Relaxed surfaces of CoFe2 (P-3m1)

Miller indices refer to the conventional cell with roughly a = 4.0 Å, c = 7.4 Å. A slab's termination, or an adsorbate's site, needn't be the most stable one. Unless it was free, the lattice is the bulk crystal's, which may come from another functional.

A (11-20) slab (18 Co and 36 Fe atoms, net moment 133.2 μB), relaxed in r2SCAN:
54
Lattice="6.9469 0 0 0 7.4107 0 0 0 24.167" pbc="T T F"
Fe 4.66 3.348 7.036
Fe 2.287 4.062 7.036
Fe 4.629 0.806 7.087
Fe 0.015 2.425 7.088
Fe 6.932 4.986 7.088
Fe 2.318 6.605 7.087
Co 0 0 7.152
Co 2.328 1.636 7.163
Co 4.619 5.775 7.163
Co 3.473 0 9.086
Fe 1.156 0.813 9.077
Co 5.785 1.641 9.078
Fe 3.482 2.45 9.059
Fe 1.159 3.325 9.065
Fe 5.788 4.086 9.065
Fe 3.465 4.961 9.059
Co 1.162 5.77 9.078
Fe 5.79 6.597 9.077
Co 0 0 11.087
Fe 4.633 0.819 11.085
Co 2.32 1.637 11.084
Fe 0.005 2.447 11.083
Fe 4.632 3.324 11.084
Fe 2.315 4.087 11.084
Fe 6.942 4.964 11.083
Co 4.627 5.774 11.084
Fe 2.314 6.591 11.085
Co 3.473 0 13.08
Fe 1.16 0.819 13.082
Co 5.793 1.637 13.083
Fe 3.478 2.447 13.084
Fe 1.159 3.324 13.083
Fe 5.788 4.087 13.083
Fe 3.469 4.964 13.084
Co 1.153 5.774 13.083
Fe 5.787 6.591 13.082
Co 0 0 15.081
Fe 4.63 0.813 15.09
Co 2.312 1.641 15.089
Fe 0.009 2.45 15.108
Fe 4.632 3.325 15.102
Fe 2.315 4.086 15.102
Fe 6.938 4.961 15.108
Co 4.635 5.77 15.089
Fe 2.317 6.597 15.09
Co 3.473 0 17.015
Co 5.801 1.636 17.004
Co 1.146 5.775 17.004
Fe 1.156 0.806 17.08
Fe 3.488 2.425 17.079
Fe 1.186 3.348 17.131
Fe 5.76 4.062 17.131
Fe 3.459 4.986 17.079
Fe 5.791 6.605 17.08

A (10-13) slab (18 Co and 36 Fe atoms, net moment 133.6 μB), relaxed in r2SCAN:
54
Lattice="4.0108 0 0 2.0054 12.7868 0 0 0 24.2522" pbc="T T F"
Fe 4.011 4.271 7.029
Fe 4.011 1.368 7.082
Fe 2.005 2.892 7.118
Fe 2.005 5.755 7.12
Fe 2.005 8.537 7.107
Fe 2.005 11.354 7.103
Co 4.011 7.122 7.19
Co 4.011 9.946 7.165
Co 4.011 12.782 7.176
Fe 4.011 0.036 9.132
Fe 2.005 1.429 9.08
Fe 4.011 2.876 9.104
Co 2.005 4.29 9.099
Fe 4.011 5.699 9.089
Co 2.005 7.127 9.111
Fe 4.011 8.545 9.102
Co 2.005 9.958 9.107
Fe 4.011 11.363 9.089
Fe 2.005 0.051 11.148
Co 4.011 1.464 11.129
Fe 2.005 2.875 11.125
Co 4.011 4.288 11.113
Fe 2.005 5.707 11.113
Co 4.011 7.122 11.112
Fe 2.005 8.54 11.105
Fe 2.005 11.385 11.104
Fe 4.011 9.997 11.152
Fe 4.011 0.052 13.139
Co 2.005 1.471 13.139
Fe 4.011 2.884 13.127
Co 2.005 4.295 13.123
Fe 4.011 5.708 13.104
Fe 2.005 7.161 13.149
Fe 4.011 8.549 13.1
Fe 2.005 10.006 13.147
Co 4.011 11.424 13.141
Fe 2.005 2.883 15.148
Fe 2.005 5.724 15.12
Co 2.005 8.588 15.145
Co 2.005 11.419 15.141
Fe 2.005 0.06 15.163
Co 4.011 1.469 15.153
Fe 4.011 4.33 15.172
Fe 4.011 7.183 15.163
Fe 4.011 10.001 15.151
Fe 4.011 0.004 17.132
Fe 4.011 2.867 17.134
Co 4.011 5.764 17.076
Fe 2.005 7.192 17.149
Co 4.011 8.6 17.087
Fe 2.005 10.009 17.145
Co 4.011 11.424 17.063
Fe 2.005 1.488 17.223
Fe 2.005 4.391 17.171

A (0001) slab (6 Co and 12 Fe atoms, net moment 44.6 μB), relaxed in r2SCAN with the first 6 atoms held:
18
Lattice="4.0108 0 0 -2.0054 3.4734 0 0 0 28.0835" pbc="T T F"
Fe 2.005 1.158 11.976
Co 0 2.316 12.793
Fe 0 0 13.603
Fe 2.005 1.158 14.481
Fe 0 2.316 15.247
Fe 0 0 16.124
Fe 2.005 1.158 7.18
Fe 0 2.316 7.93
Fe 0 0 8.641
Co 2.005 1.158 9.531
Fe 0 2.316 10.355
Co 0 0 11.157
Co 2.005 1.158 16.936
Fe 0 2.316 17.739
Co 0 0 18.57
Fe 2.005 1.158 19.486
Co 0 2.316 20.118
Fe 0 0 20.9

A (10-12) slab (15 Co and 30 Fe atoms, net moment 112.1 μB), relaxed in r2SCAN:
45
Lattice="4.0108 0 0 0 10.1576 0 0 0 26.4897" pbc="T T F"
Fe 0 0.912 7.213
Fe 2.005 9.42 7.342
Co 0 8.154 7.711
Fe 2.005 6.73 7.914
Co 0 5.394 8.265
Fe 2.005 3.992 8.444
Co 0 2.648 8.813
Fe 2.005 1.277 8.91
Fe 0 9.981 9.264
Fe 2.005 8.61 9.606
Fe 0 7.175 9.864
Co 2.005 5.794 10.152
Fe 0 4.422 10.43
Co 2.005 3.025 10.698
Fe 0 1.637 10.994
Co 2.005 0.256 11.263
Fe 0 9.032 11.575
Fe 2.005 7.594 11.824
Fe 0 6.245 12.149
Fe 2.005 4.805 12.385
Co 0 3.424 12.68
Fe 2.005 2.037 12.958
Co 0 0.656 13.245
Fe 2.005 9.432 13.532
Co 0 8.044 13.809
Fe 2.005 6.664 14.105
Fe 0 5.223 14.341
Fe 2.005 3.875 14.665
Fe 0 2.437 14.915
Co 2.005 1.055 15.227
Fe 0 9.831 15.495
Co 2.005 8.444 15.792
Fe 0 7.046 16.06
Co 2.005 5.675 16.338
Fe 0 4.294 16.626
Fe 2.005 2.859 16.883
Fe 0 1.488 17.226
Fe 2.005 0.034 17.58
Co 0 8.821 17.677
Fe 2.005 7.477 18.046
Co 0 6.074 18.225
Fe 2.005 4.739 18.575
Co 0 3.315 18.779
Fe 2.005 2.049 19.147
Fe 0 0.399 19.277

A (10-10) slab (9 Co and 18 Fe atoms, net moment 67.9 μB), relaxed in r2SCAN:
27
Lattice="4.0108 0 0 0 7.4107 0 0 0 23.4025" pbc="T T F"
Fe 0 3.435 7.076
Fe 0 0.921 7.157
Co 0 5.861 7.237
Fe 2.005 2.426 8.178
Fe 2.005 4.95 8.177
Co 2.005 7.409 8.213
Co 0 1.643 9.389
Fe 0 4.087 9.37
Fe 0 6.595 9.398
Fe 2.005 0.819 10.542
Fe 2.005 3.319 10.539
Co 2.005 5.771 10.54
Co 0 0 11.701
Fe 0 2.449 11.71
Fe 0 4.961 11.693
Co 2.005 1.639 12.862
Fe 2.005 4.092 12.864
Fe 2.005 6.592 12.86
Fe 0 0.815 14.004
Fe 0 3.323 14.033
Co 0 5.768 14.014
Co 2.005 0.002 15.189
Fe 2.005 2.461 15.225
Fe 2.005 4.984 15.225
Co 0 1.55 16.166
Fe 0 6.49 16.246
Fe 0 3.975 16.327

A (11-21) slab (18 Co and 36 Fe atoms, net moment 134.8 μB), relaxed in r2SCAN with the first 20 atoms held:
54
Lattice="6.9469 0 0 3.4734 7.6772 0 0 0 25.5253" pbc="T T F"
Fe 3.473 0.788 10.712
Fe 1.158 1.636 10.942
Fe 5.789 2.375 11.142
Fe 3.473 3.222 11.371
Co 8.105 4.004 11.582
Fe 5.789 4.793 11.796
Co 3.473 5.582 12.009
Fe 8.105 6.371 12.223
Co 5.789 7.16 12.437
Fe 6.947 0.264 12.648
Fe 4.631 1.112 12.877
Fe 2.316 1.851 13.077
Fe 6.947 2.698 13.307
Co 4.631 3.48 13.518
Fe 2.316 4.269 13.732
Co 6.947 5.058 13.945
Fe 4.631 5.847 14.159
Co 9.263 6.636 14.372
Fe 6.947 7.418 14.584
Fe 1.158 0.588 14.813
Fe 1.356 2.654 7.17
Fe 5.884 3.395 7.282
Fe 3.5 4.284 7.573
Co 8.124 4.985 7.803
Fe 5.811 5.823 7.937
Co 3.49 6.596 8.198
Fe 8.102 7.388 8.34
Co 2.303 0.534 8.597
Fe 6.919 1.299 8.726
Fe 4.612 2.144 8.954
Fe 2.334 2.894 9.23
Fe 6.951 3.729 9.432
Co 4.644 4.514 9.649
Fe 9.269 5.324 9.863
Co 6.948 6.103 10.072
Fe 4.633 6.899 10.269
Co 5.781 0.016 10.49
Fe 5.793 1.313 15.031
Fe 3.464 2.168 15.261
Co 8.103 2.945 15.459
Fe 5.783 3.737 15.666
Co 3.469 4.548 15.873
Fe 8.104 5.335 16.077
Co 5.786 6.123 16.294
Fe 3.514 6.917 16.566
Fe 4.657 0.089 16.816
Fe 2.282 0.759 17.015
Fe 6.91 1.685 17.202
Co 4.587 2.469 17.329
Fe 2.278 3.234 17.586
Co 6.914 4.067 17.728
Fe 4.605 4.823 17.971
Co 9.192 5.578 18.092
Fe 6.868 6.356 18.361

A (11-20) slab with H added as an adsorbate (15 Co, 30 Fe and 1 H atoms, net moment 107.9 μB), relaxed in RPBE with the first 27 atoms held:
46
Lattice="7.0479 0 0 0 7.4824 0 0 0 22.2782" pbc="T T F"
Fe 1.172 0.819 5.828
Fe 3.532 2.461 5.833
Fe 1.197 3.361 5.818
Fe 5.851 4.121 5.818
Fe 3.516 5.021 5.833
Fe 5.875 6.663 5.828
Co 3.524 0 5.934
Co 5.884 1.651 5.931
Co 1.164 5.832 5.931
Fe 0.011 2.485 7.844
Fe 4.694 3.345 7.847
Fe 2.354 4.138 7.847
Fe 7.036 4.998 7.844
Co 0 0 7.859
Fe 4.699 0.826 7.859
Co 2.343 1.656 7.853
Co 4.705 5.826 7.853
Fe 2.349 6.656 7.859
Co 3.524 0 9.889
Fe 1.174 0.832 9.889
Co 5.879 1.654 9.889
Fe 3.528 2.481 9.889
Fe 1.177 3.346 9.889
Fe 5.87 4.136 9.889
Fe 3.52 5.001 9.889
Co 1.169 5.829 9.889
Fe 5.874 6.65 9.889
Co 7.046 0.001 11.917
Fe 4.698 0.827 11.922
Co 2.345 1.658 11.922
Fe 0.016 2.487 11.939
Fe 4.699 3.344 11.928
Fe 2.353 4.136 11.922
Fe 7.034 4.999 11.933
Co 4.697 5.822 11.933
Fe 2.346 6.656 11.919
Co 5.887 1.66 13.848
Co 1.147 5.846 13.843
Co 3.519 7.478 13.84
Fe 1.173 0.817 13.95
Fe 3.539 2.46 13.958
Fe 1.204 3.348 13.977
Fe 5.869 4.126 13.958
Fe 3.511 5.009 13.966
Fe 5.861 6.667 13.954
H 2.695 3.685 14.947

A (11-20) slab with H added as an adsorbate (15 Co, 30 Fe and 1 H atoms, net moment 107.9 μB), relaxed in RPBE with the first 27 atoms held:
46
Lattice="7.0479 0 0 0 7.4824 0 0 0 22.2782" pbc="T T F"
Fe 1.172 0.819 5.828
Fe 3.532 2.461 5.833
Fe 1.197 3.361 5.818
Fe 5.851 4.121 5.818
Fe 3.516 5.021 5.833
Fe 5.875 6.663 5.828
Co 3.524 0 5.934
Co 5.884 1.651 5.931
Co 1.164 5.832 5.931
Fe 0.011 2.485 7.844
Fe 4.694 3.345 7.847
Fe 2.354 4.138 7.847
Fe 7.036 4.998 7.844
Co 0 0 7.859
Fe 4.699 0.826 7.859
Co 2.343 1.656 7.853
Co 4.705 5.826 7.853
Fe 2.349 6.656 7.859
Co 3.524 0 9.889
Fe 1.174 0.832 9.889
Co 5.879 1.654 9.889
Fe 3.528 2.481 9.889
Fe 1.177 3.346 9.889
Fe 5.87 4.136 9.889
Fe 3.52 5.001 9.889
Co 1.169 5.829 9.889
Fe 5.874 6.65 9.889
Fe 4.7 0.827 11.921
Co 2.343 1.656 11.928
Fe 0.013 2.483 11.929
Fe 4.697 3.348 11.938
Fe 2.355 4.134 11.93
Fe 7.036 5 11.914
Co 4.7 5.827 11.926
Fe 2.34 6.653 11.929
Co 7.047 7.481 11.921
Co 5.891 1.657 13.849
Co 3.516 7.481 13.849
Fe 1.174 0.817 13.947
Fe 3.54 2.464 13.946
Fe 3.524 5.015 13.944
Co 1.141 5.823 13.87
Fe 1.193 3.355 13.964
Fe 5.871 4.126 13.968
Fe 5.853 6.679 13.951
H 0.313 4.648 14.887

A (11-20) slab with N added as an adsorbate (15 Co, 30 Fe and 1 N atoms, net moment 106.6 μB), relaxed in RPBE with the first 27 atoms held:
46
Lattice="7.0479 0 0 0 7.4824 0 0 0 22.2782" pbc="T T F"
Fe 1.172 0.819 5.828
Fe 3.532 2.461 5.833
Fe 1.197 3.361 5.818
Fe 5.851 4.121 5.818
Fe 3.516 5.021 5.833
Fe 5.875 6.663 5.828
Co 3.524 0 5.934
Co 5.884 1.651 5.931
Co 1.164 5.832 5.931
Fe 0.011 2.485 7.844
Fe 4.694 3.345 7.847
Fe 2.354 4.138 7.847
Fe 7.036 4.998 7.844
Co 0 0 7.859
Fe 4.699 0.826 7.859
Co 2.343 1.656 7.853
Co 4.705 5.826 7.853
Fe 2.349 6.656 7.859
Co 3.524 0 9.889
Fe 1.174 0.832 9.889
Co 5.879 1.654 9.889
Fe 3.528 2.481 9.889
Fe 1.177 3.346 9.889
Fe 5.87 4.136 9.889
Fe 3.52 5.001 9.889
Co 1.169 5.829 9.889
Fe 5.874 6.65 9.889
Fe 4.695 0.83 11.922
Co 2.348 1.661 11.931
Fe 0.007 2.483 11.926
Fe 4.691 3.347 11.942
Fe 2.351 4.143 11.916
Fe 7.041 4.996 11.931
Co 4.705 5.828 11.921
Fe 2.357 6.654 11.921
Co 0.003 7.481 11.915
Co 5.88 1.659 13.84
Co 3.527 7.477 13.844
Fe 1.171 0.818 13.937
Fe 5.886 4.126 13.945
Co 1.143 5.857 13.854
Fe 5.872 6.667 13.935
Fe 3.557 2.442 14.018
Fe 1.202 3.326 13.966
Fe 3.545 5.018 13.995
N 2.658 3.759 14.942

A (11-20) slab with N added as an adsorbate (15 Co, 30 Fe and 1 N atoms, net moment 106.5 μB), relaxed in RPBE with the first 27 atoms held:
46
Lattice="7.0479 0 0 0 7.4824 0 0 0 22.2782" pbc="T T F"
Fe 1.172 0.819 5.828
Fe 3.532 2.461 5.833
Fe 1.197 3.361 5.818
Fe 5.851 4.121 5.818
Fe 3.516 5.021 5.833
Fe 5.875 6.663 5.828
Co 3.524 0 5.934
Co 5.884 1.651 5.931
Co 1.164 5.832 5.931
Fe 0.011 2.485 7.844
Fe 4.694 3.345 7.847
Fe 2.354 4.138 7.847
Fe 7.036 4.998 7.844
Co 0 0 7.859
Fe 4.699 0.826 7.859
Co 2.343 1.656 7.853
Co 4.705 5.826 7.853
Fe 2.349 6.656 7.859
Co 3.524 0 9.889
Fe 1.174 0.832 9.889
Co 5.879 1.654 9.889
Fe 3.528 2.481 9.889
Fe 1.177 3.346 9.889
Fe 5.87 4.136 9.889
Fe 3.52 5.001 9.889
Co 1.169 5.829 9.889
Fe 5.874 6.65 9.889
Fe 4.697 0.829 11.916
Co 2.347 1.648 11.905
Fe 0.014 2.481 11.94
Fe 4.695 3.346 11.929
Fe 2.348 4.133 11.937
Fe 7.039 4.997 11.932
Co 4.702 5.827 11.921
Fe 2.34 6.655 11.918
Co 0.001 7.479 11.917
Co 5.853 1.652 13.834
Co 1.161 5.835 13.847
Co 3.545 7.457 13.841
Fe 5.868 4.12 13.944
Fe 3.523 5.024 13.931
Fe 5.873 6.652 13.935
Fe 1.142 0.818 13.998
Fe 3.542 2.494 13.986
Fe 1.181 3.393 13.994
N 2.033 2.1 14.931

A (11-20) slab with N added as an adsorbate (15 Co, 30 Fe and 1 N atoms, net moment 106.6 μB), relaxed in RPBE with the first 27 atoms held:
46
Lattice="7.0479 0 0 0 7.4824 0 0 0 22.2782" pbc="T T F"
Fe 1.172 0.819 5.828
Fe 3.532 2.461 5.833
Fe 1.197 3.361 5.818
Fe 5.851 4.121 5.818
Fe 3.516 5.021 5.833
Fe 5.875 6.663 5.828
Co 3.524 0 5.934
Co 5.884 1.651 5.931
Co 1.164 5.832 5.931
Fe 0.011 2.485 7.844
Fe 4.694 3.345 7.847
Fe 2.354 4.138 7.847
Fe 7.036 4.998 7.844
Co 0 0 7.859
Fe 4.699 0.826 7.859
Co 2.343 1.656 7.853
Co 4.705 5.826 7.853
Fe 2.349 6.656 7.859
Co 3.524 0 9.889
Fe 1.174 0.832 9.889
Co 5.879 1.654 9.889
Fe 3.528 2.481 9.889
Fe 1.177 3.346 9.889
Fe 5.87 4.136 9.889
Fe 3.52 5.001 9.889
Co 1.169 5.829 9.889
Fe 5.874 6.65 9.889
Co 7.038 0.003 11.938
Fe 4.679 0.8 11.895
Co 2.341 1.67 11.93
Fe 0.011 2.48 11.935
Fe 4.711 3.33 11.936
Fe 2.383 4.16 11.912
Fe 0.005 4.998 11.949
Co 4.709 5.807 11.922
Fe 2.344 6.672 11.915
Co 3.484 0 13.84
Co 5.708 1.463 13.891
Fe 3.53 2.469 13.94
Co 1.193 5.912 13.858
Fe 1.164 0.914 14.003
Fe 1.377 3.528 13.969
Fe 5.902 4.002 13.995
Fe 3.568 5.024 13.951
Fe 5.863 6.548 13.961
N 0.021 2.478 14.494

A (11-20) slab (15 Co and 30 Fe atoms, net moment 108.1 μB), relaxed in RPBE with the first 27 atoms held:
45
Lattice="7.0479 0 0 0 7.4824 0 0 0 22.2782" pbc="T T F"
Fe 1.172 0.819 5.828
Fe 3.532 2.461 5.833
Fe 1.197 3.361 5.818
Fe 5.851 4.121 5.818
Fe 3.516 5.021 5.833
Fe 5.875 6.663 5.828
Co 3.524 0 5.934
Co 5.884 1.651 5.931
Co 1.164 5.832 5.931
Fe 0.011 2.485 7.844
Fe 4.694 3.345 7.847
Fe 2.354 4.138 7.847
Fe 7.036 4.998 7.844
Co 0 0 7.859
Fe 4.699 0.826 7.859
Co 2.343 1.656 7.853
Co 4.705 5.826 7.853
Fe 2.349 6.656 7.859
Co 3.524 0 9.889
Fe 1.174 0.832 9.889
Co 5.879 1.654 9.889
Fe 3.528 2.481 9.889
Fe 1.177 3.346 9.889
Fe 5.87 4.136 9.889
Fe 3.52 5.001 9.889
Co 1.169 5.829 9.889
Fe 5.874 6.65 9.889
Co 0 0.001 11.918
Fe 4.7 0.825 11.918
Co 2.344 1.656 11.925
Fe 0.012 2.484 11.935
Fe 4.694 3.344 11.931
Fe 2.354 4.137 11.931
Fe 7.037 4.999 11.934
Co 4.705 5.824 11.925
Fe 2.348 6.656 11.918
Co 3.524 0 13.844
Co 5.882 1.651 13.848
Co 1.166 5.829 13.848
Fe 3.532 2.461 13.944
Fe 3.517 5.021 13.946
Fe 5.876 6.661 13.949
Fe 1.173 0.819 13.951
Fe 1.197 3.361 13.962
Fe 5.853 4.119 13.961
